Relaxed surfaces of Ca2CuGa (Pmc21)

Miller indices refer to the conventional cell with roughly a = 4.3 Å, b = 5.8 Å, c = 8.1 Å. A slab's termination, or an adsorbate's site, needn't be the most stable one. Unless it was free, the lattice is the bulk crystal's, which may come from another functional.

A (011) slab (12 Ca, 6 Cu and 6 Ga atoms), relaxed in r2SCAN+rVV10 with the first 8 atoms held:
24
Lattice="4.2608 0 0 0 9.9988 0 0 0 28.3842" pbc="T T F"
Ca 0 9.151 12.194
Ca 0 4.82 13.157
Ga 2.13 7.17 13.621
Cu 0 1.866 13.867
Ga 2.13 2.79 14.513
Cu 0 7.452 14.713
Ca 2.13 9.794 15.192
Ca 2.13 5.487 16.19
Ca 0 5.933 7.782
Ca 0 1.504 8.495
Ga 2.13 3.933 8.92
Cu 0 8.493 9.344
Ga 2.13 9.464 9.7
Cu 0 4.113 10.046
Ca 2.13 6.504 10.591
Ca 2.13 2.221 11.478
Ca 0 2.441 16.866
Ca 0 8.082 17.816
Ga 2.13 0.514 18.232
Cu 0 5.098 18.642
Ga 2.13 6.069 19.187
Cu 0 0.688 19.34
Ca 2.13 3.056 19.906
Ca 2.13 8.873 20.689

A (102) slab (16 Ca, 8 Cu and 8 Ga atoms), relaxed in r2SCAN+rVV10 with the first 16 atoms held:
32
Lattice="5.702 0 0 0 11.8357 0 0 0 25.0874" pbc="T T F"
Cu 3.761 2.983 10.467
Cu 1.94 8.901 10.467
Ca 2.033 0.304 10.757
Ca 3.669 6.222 10.757
Ca 0.84 3.868 11.385
Ca 4.862 9.786 11.385
Ga 4.82 1.178 11.664
Ga 0.882 7.095 11.664
Cu 1.94 5.833 13.424
Cu 3.761 11.751 13.424
Ca 3.669 3.154 13.714
Ca 2.033 9.072 13.714
Ca 0.84 0.8 14.342
Ca 4.862 6.718 14.342
Ga 0.882 4.028 14.621
Ga 4.82 9.945 14.621
Ca 2.122 3.31 7.823
Ca 3.58 9.228 7.823
Cu 2.017 0.137 7.897
Cu 3.685 6.055 7.897
Ca 4.892 0.966 8.476
Ca 0.81 6.884 8.476
Ga 4.93 4.144 8.672
Ga 0.772 10.062 8.672
Cu 2.001 2.844 16.357
Cu 3.701 8.762 16.357
Ca 3.696 0.173 16.667
Ca 2.006 6.091 16.667
Ca 4.863 3.727 17.337
Ca 0.839 9.644 17.337
Ga 0.865 1.1 17.429
Ga 4.837 7.018 17.429

A (112) slab (16 Ca, 8 Cu and 8 Ga atoms), relaxed in r2SCAN+rVV10 with the first 16 atoms held:
32
Lattice="7.1181 0 0 -2.0171 10.68 0 0 0 24.4134" pbc="T T F"
Ca -0.673 7.766 10.135
Ga 2.585 0.07 10.363
Cu 1.554 5.722 10.6
Ca 5.24 1.783 10.908
Ca 2.904 8.667 10.9
Ga -0.568 4.735 11.175
Cu -1.554 10.365 11.438
Ca 1.664 2.701 11.653
Ca 3.895 5.584 12.76
Ga 5.136 8.569 12.988
Cu 6.122 3.54 13.225
Ca 0.353 6.485 13.525
Ca 0.673 10.282 13.533
Ga 3.999 2.553 13.8
Cu 3.013 8.184 14.063
Ca 6.231 0.519 14.278
Ca 1.866 9.948 7.588
Ga 5.068 2.171 7.843
Ca 0.672 3.936 8.259
Cu 4.021 8.036 8.317
Ca 0.266 0.184 8.38
Ga 1.938 6.901 8.56
Cu 2.945 1.877 8.818
Ca 4.158 4.877 9.024
Ca 1.432 3.376 15.391
Ga 2.69 6.384 15.644
Cu 3.509 1.293 15.764
Ca 4.983 4.228 16.138
Ca 5.343 8.068 16.067
Ga 1.43 0.299 16.301
Cu 0.43 6.074 16.352
Ca 1.752 9.074 16.839

A (013) slab (20 Ca, 10 Cu and 10 Ga atoms), relaxed in r2SCAN+rVV10 with the first 10 atoms held:
40
Lattice="4.2608 0 0 0 18.9757 0 0 0 25.7032" pbc="T T F"
Cu 0 3.251 10.789
Ga 2.13 7.607 12.446
Ca 2.13 10.664 12.518
Ca 0 13.765 12.696
Cu 0 16.951 12.811
Ga 2.13 18.074 12.916
Ca 2.13 2.271 13.043
Ca 0 5.333 13.203
Cu 0 8.391 13.257
Ga 2.13 12.747 14.914
Ca 2.13 0.291 7.587
Ga 2.13 16.303 7.694
Ca 0 3.704 7.867
Ga 2.13 7.631 8.108
Cu 0 6.627 8.191
Ca 2.13 10.747 8.246
Ca 0 14.111 8.275
Cu 0 17.136 8.352
Ga 2.13 2.462 9.852
Ca 2.13 5.47 10.199
Cu 0 11.802 10.222
Ca 0 8.591 10.312
Ga 2.13 12.92 10.364
Ca 0 0.198 10.707
Ca 2.13 16.117 10.66
Ca 2.13 15.785 15.007
Ca 0 18.925 15.073
Cu 0 3.161 15.395
Ca 2.13 7.477 15.4
Ga 2.13 4.267 15.491
Ca 0 10.525 15.608
Cu 0 13.54 15.876
Ga 2.13 17.879 17.338
Ca 2.13 1.943 17.463
Ca 0 5.383 17.496
Cu 0 8.341 17.491
Ga 2.13 9.314 17.808
Ca 2.13 12.503 17.912
Cu 0 18.768 17.869
Ca 0 15.833 18.154

A (111) slab (16 Ca, 8 Cu and 8 Ga atoms), relaxed in r2SCAN+rVV10 with the first 14 atoms held:
32
Lattice="7.1181 0 0 2.5505 8.8946 0 0 0 26.7866" pbc="T T F"
Ga 7.153 0.536 11.262
Ca 2.69 2.334 11.277
Ca 6.231 3.431 11.719
Ca 8.463 6.512 11.925
Cu 5.03 0.486 12.403
Ca 4.921 7.599 12.391
Cu 3.572 4.697 12.973
Ga 1.449 3.923 13.814
Ca 7.257 1.025 14.429
Ga 7.153 8.121 14.414
Ca 3.681 2.121 14.871
Ca 5.912 5.203 15.077
Ca 2.37 6.289 15.543
Cu 5.03 8.071 15.555
Ga 6.426 6.44 7.726
Ca 5.224 3.523 8.132
Ga 2.546 1.796 8.243
Ca 1.558 4.646 8.615
Ca 3.827 7.852 8.702
Cu 7.547 1.777 9.278
Ca 7.373 8.879 9.317
Cu 6.106 5.951 9.963
Ga 3.904 5.225 10.6
Cu 1.146 3.392 16.19
Ga 6.057 2.604 16.863
Ga 4.709 6.852 17.579
Ca 7.302 8.653 17.559
Ca 1.154 0.831 18.076
Ca 3.532 3.976 18.125
Cu 2.447 6.781 18.351
Ca 7.054 5.005 18.612
Cu 5.691 2.23 19.117

A (011) slab (24 Ca, 12 Cu and 12 Ga atoms), relaxed in r2SCAN+rVV10 with the first 18 atoms held:
48
Lattice="4.2608 0 0 0 19.9977 0 0 0 29.0719" pbc="T T F"
Ca 2.13 2.235 12.194
Ca 2.13 12.234 12.194
Ca 0 9.151 12.882
Ca 0 19.15 12.882
Ca 0 4.82 13.844
Ca 0 14.819 13.844
Ga 2.13 7.17 14.309
Ga 2.13 17.169 14.309
Cu 0 1.866 14.555
Cu 0 11.864 14.555
Ga 2.13 2.79 15.201
Ga 2.13 12.789 15.201
Cu 0 7.452 15.401
Cu 0 17.451 15.401
Ca 2.13 9.794 15.88
Ca 2.13 19.793 15.88
Ca 2.13 5.487 16.878
Ca 2.13 15.486 16.878
Ca 2.13 18.544 7.736
Ca 0 15.39 8.167
Ca 0 5.955 8.485
Ca 0 1.594 9.231
Ca 0 11.389 9.182
Ga 2.13 3.969 9.638
Ga 2.13 13.76 9.612
Cu 0 18.558 9.811
Cu 0 8.468 10.066
Ga 2.13 9.437 10.408
Ga 2.13 19.553 10.529
Cu 0 14.029 10.726
Cu 0 4.165 10.763
Ca 2.13 16.478 11.1
Ca 2.13 6.509 11.3
Ca 0 12.467 17.518
Ca 0 2.432 17.569
Ca 0 18.075 18.486
Ga 2.13 0.456 18.914
Ca 0 8.104 18.959
Ga 2.13 10.495 18.99
Cu 0 4.959 19.323
Cu 0 15.138 19.303
Ga 2.13 5.862 19.831
Ga 2.13 16.102 19.85
Cu 0 11.005 19.879
Cu 0 0.635 20.027
Ca 2.13 2.933 20.644
Ca 2.13 13.137 20.56
Ca 2.13 18.839 21.382

A (121) slab (20 Ca, 10 Cu and 10 Ga atoms), relaxed in r2SCAN+rVV10 with the first 11 atoms held:
40
Lattice="9.2531 0 0 -3.9241 9.4728 0 0 0 25.1227" pbc="T T F"
Ca 1.023 7.585 10.783
Ca -2.554 7.301 12.063
Ca 3.053 4.806 12.232
Ga 0.525 3.066 12.361
Cu 3.537 7.963 12.447
Ga 6.133 0.494 12.632
Cu -0.108 5.357 12.763
Ca 6.631 3.653 12.857
Ca 2.985 1.132 13.059
Ca 8.661 0.848 14.34
Ca 1.091 7.826 14.508
Ca 2.838 8.679 7.634
Ca 1.308 1.396 7.657
Ga 0.581 6.581 7.907
Cu 7.565 2.009 8.19
Ga 6.145 3.926 8.187
Ca -2.606 7.057 8.287
Cu -0.19 8.768 8.319
Ca 3.094 4.797 8.462
Ca -0.502 4.302 9.75
Ca 4.934 1.796 9.898
Ga 2.414 0.052 10.136
Cu 5.495 5.012 10.206
Ga 4.145 7.054 10.271
Cu 1.869 2.418 10.443
Ca 8.59 0.655 10.614
Ga -1.44 6.002 14.686
Cu 5.545 1.41 14.817
Ga 4.174 3.453 14.797
Cu -1.971 8.35 15.006
Ca 4.742 6.637 15.218
Ca 0.979 4.105 15.354
Ca 6.616 3.629 16.594
Ca 3.153 1.447 16.848
Cu 3.528 4.521 16.806
Ga -3.195 9.101 16.874
Cu -0.147 1.831 17.015
Ga 2.146 6.41 17.049
Ca -0.821 7.103 17.519
Ca 2.995 9.306 17.452

A (100) slab (12 Ca, 6 Cu and 6 Ga atoms), relaxed in r2SCAN+rVV10 with the first 8 atoms held:
24
Lattice="5.702 0 0 0 8.2137 0 0 0 25.6721" pbc="T T F"
Cu 1.94 0.192 11.771
Ca 4.862 1.466 11.771
Cu 3.761 4.299 11.771
Ca 0.84 5.573 11.771
Ca 2.033 2.648 13.901
Ga 4.82 3.907 13.901
Ca 3.669 6.755 13.901
Ga 0.882 8.014 13.901
Ca 4.926 1.548 7.543
Ca 0.776 5.655 7.543
Cu 2.085 0.324 7.786
Cu 3.617 4.431 7.786
Ca 2.076 2.651 9.678
Ga 4.92 3.87 9.682
Ca 3.626 6.757 9.678
Ga 0.782 7.977 9.682
Cu 2 0.181 16.002
Ca 4.844 1.431 15.984
Cu 3.702 4.288 16.002
Ca 0.858 5.538 15.984
Ga 4.915 3.832 17.963
Ga 0.787 7.939 17.963
Ca 2.036 2.587 18.171
Ca 3.666 6.694 18.171

A (014) slab (24 Ca, 12 Cu and 12 Ga atoms), relaxed in r2SCAN+rVV10 with the first 18 atoms held:
48
Lattice="4.2608 0 0 0 24.2418 0 0 0 26.4585" pbc="T T F"
Ca 0 14.807 11.221
Ca 2.13 11.745 11.374
Cu 0 7.447 11.58
Ga 2.13 8.575 11.571
Ca 0 4.266 11.79
Ca 2.13 1.163 11.928
Ga 2.13 22.357 12.169
Cu 0 23.22 12.895
Ca 0 20.172 13.153
Ca 2.13 17.109 13.306
Cu 0 12.812 13.512
Ga 2.13 13.94 13.502
Ca 0 9.631 13.722
Ca 2.13 6.528 13.86
Ga 2.13 3.48 14.1
Cu 0 4.342 14.827
Ca 0 1.295 15.085
Ca 2.13 22.474 15.238
Ca 2.13 0.982 7.716
Ga 2.13 22.047 7.854
Ca 0 18.012 8.04
Cu 0 21 8.019
Ca 2.13 14.585 8.098
Ga 2.13 11.627 8.418
Cu 0 12.52 9.021
Ca 0 9.512 9.315
Cu 0 2.096 9.596
Ca 2.13 6.257 9.59
Ga 2.13 3.188 9.717
Ca 0 23.174 9.93
Ga 2.13 16.991 10.129
Ca 2.13 20.036 10.132
Cu 0 17.836 11.021
Ca 0 14.968 15.586
Cu 0 18.185 15.583
Ga 2.13 19.283 15.595
Ca 2.13 11.873 15.688
Ga 2.13 8.867 16.131
Cu 0 9.821 16.591
Ca 0 6.856 17.016
Ca 2.13 3.537 17.1
Cu 0 23.562 17.202
Ga 2.13 0.358 17.391
Ca 0 20.567 17.49
Ca 2.13 17.107 17.774
Ga 2.13 14.037 17.941
Cu 0 14.939 18.398
Ca 0 11.947 18.67

A (120) slab (20 Ca, 10 Cu and 10 Ga atoms), relaxed in r2SCAN+rVV10:
40
Lattice="8.2137 0 0 0 10.2534 0 0 0 26.0114" pbc="T T F"
Ca 1.518 4.197 7.649
Ca 6.579 6.937 7.846
Ga 8.185 1.439 7.918
Cu 0.221 9.332 7.912
Ca 2.806 0.541 8.744
Ga 3.891 5.797 8.748
Ca 5.683 3.272 8.81
Cu 4.265 8.076 9.266
Cu 0.221 2.586 9.943
Ca 1.463 7.56 9.945
Ga 7.959 4.981 10.047
Ca 6.671 10.087 10.102
Ca 2.642 4.158 11.085
Ga 3.877 9.371 11.222
Cu 4.311 1.508 11.33
Ca 5.537 6.647 11.419
Cu 0.164 6.008 12.197
Ca 1.445 0.795 12.272
Ca 6.715 3.321 12.41
Ga 7.987 8.352 12.582
Ga 3.88 2.642 13.429
Ca 2.608 7.673 13.601
Ca 5.551 10.199 13.74
Cu 4.271 4.986 13.814
Ca 1.43 4.347 14.592
Cu 0.204 9.486 14.682
Ga 7.984 1.623 14.79
Ca 6.749 6.836 14.927
Ca 2.564 0.907 15.909
Ga 3.852 6.013 15.964
Ca 5.57 3.434 16.066
Cu 4.328 8.408 16.068
Cu 0.158 2.918 16.745
Ca 1.576 7.722 17.201
Ca 6.913 0.199 17.267
Ga 7.998 5.197 17.263
Cu 4.328 1.662 18.099
Ga 4.078 9.556 18.093
Ca 2.472 4.057 18.166
Ca 5.625 6.797 18.363

A (010) slab (12 Ca, 6 Cu and 6 Ga atoms), relaxed in r2SCAN+rVV10:
24
Lattice="4.2608 0 0 0 8.2137 0 0 0 30.4897" pbc="T T F"
Ca 2.13 1.735 7.458
Cu 0 3.837 7.855
Ga 2.13 4.416 8.736
Ca 0 6.719 8.658
Ga 2.13 0.2 10.28
Ca 0 2.639 10.411
Cu 0 7.999 11.413
Ca 2.13 5.614 11.62
Ca 2.13 1.359 13.164
Cu 0 3.862 13.319
Ga 2.13 4.232 14.351
Ca 0 6.666 14.469
Ca 0 2.559 16.021
Ga 2.13 0.125 16.139
Cu 0 7.969 17.171
Ca 2.13 5.466 17.325
Ca 2.13 1.507 18.87
Cu 0 3.893 19.077
Ca 0 6.746 20.079
Ga 2.13 4.307 20.209
Ga 2.13 0.309 21.753
Ca 0 2.613 21.832
Cu 0 7.944 22.635
Ca 2.13 5.842 23.032

A (012) slab (16 Ca, 8 Cu and 8 Ga atoms), relaxed in r2SCAN+rVV10 with the first 11 atoms held:
32
Lattice="4.2608 0 0 0 14.054 0 0 0 27.9589" pbc="T T F"
Ga 2.13 6.254 11.817
Ca 2.13 9.355 12.499
Ga 2.13 0.659 12.848
Ca 0 12.342 13.194
Ca 2.13 3.656 13.455
Cu 0 1.289 13.784
Ca 0 6.678 14.175
Cu 0 9.794 14.848
Ga 2.13 10.881 15.149
Ca 2.13 13.982 15.831
Ga 2.13 5.286 16.18
Ca 0 11.582 7.787
Cu 0 0.405 8.47
Ga 2.13 1.438 8.551
Ca 2.13 4.508 9.285
Ga 2.13 10.114 9.522
Ca 0 7.778 9.881
Ca 2.13 13.031 10.267
Cu 0 10.669 10.529
Ca 0 2.007 10.9
Cu 0 5.183 11.412
Ca 0 2.937 16.506
Ca 2.13 8.275 16.823
Cu 0 5.911 17.26
Ca 0 11.373 17.426
Cu 0 0.415 18.232
Ga 2.13 1.502 18.425
Ca 2.13 4.576 19.093
Ga 2.13 10.02 19.492
Ca 0 7.846 19.932
Ca 2.13 13.022 20.087
Cu 0 10.812 20.16
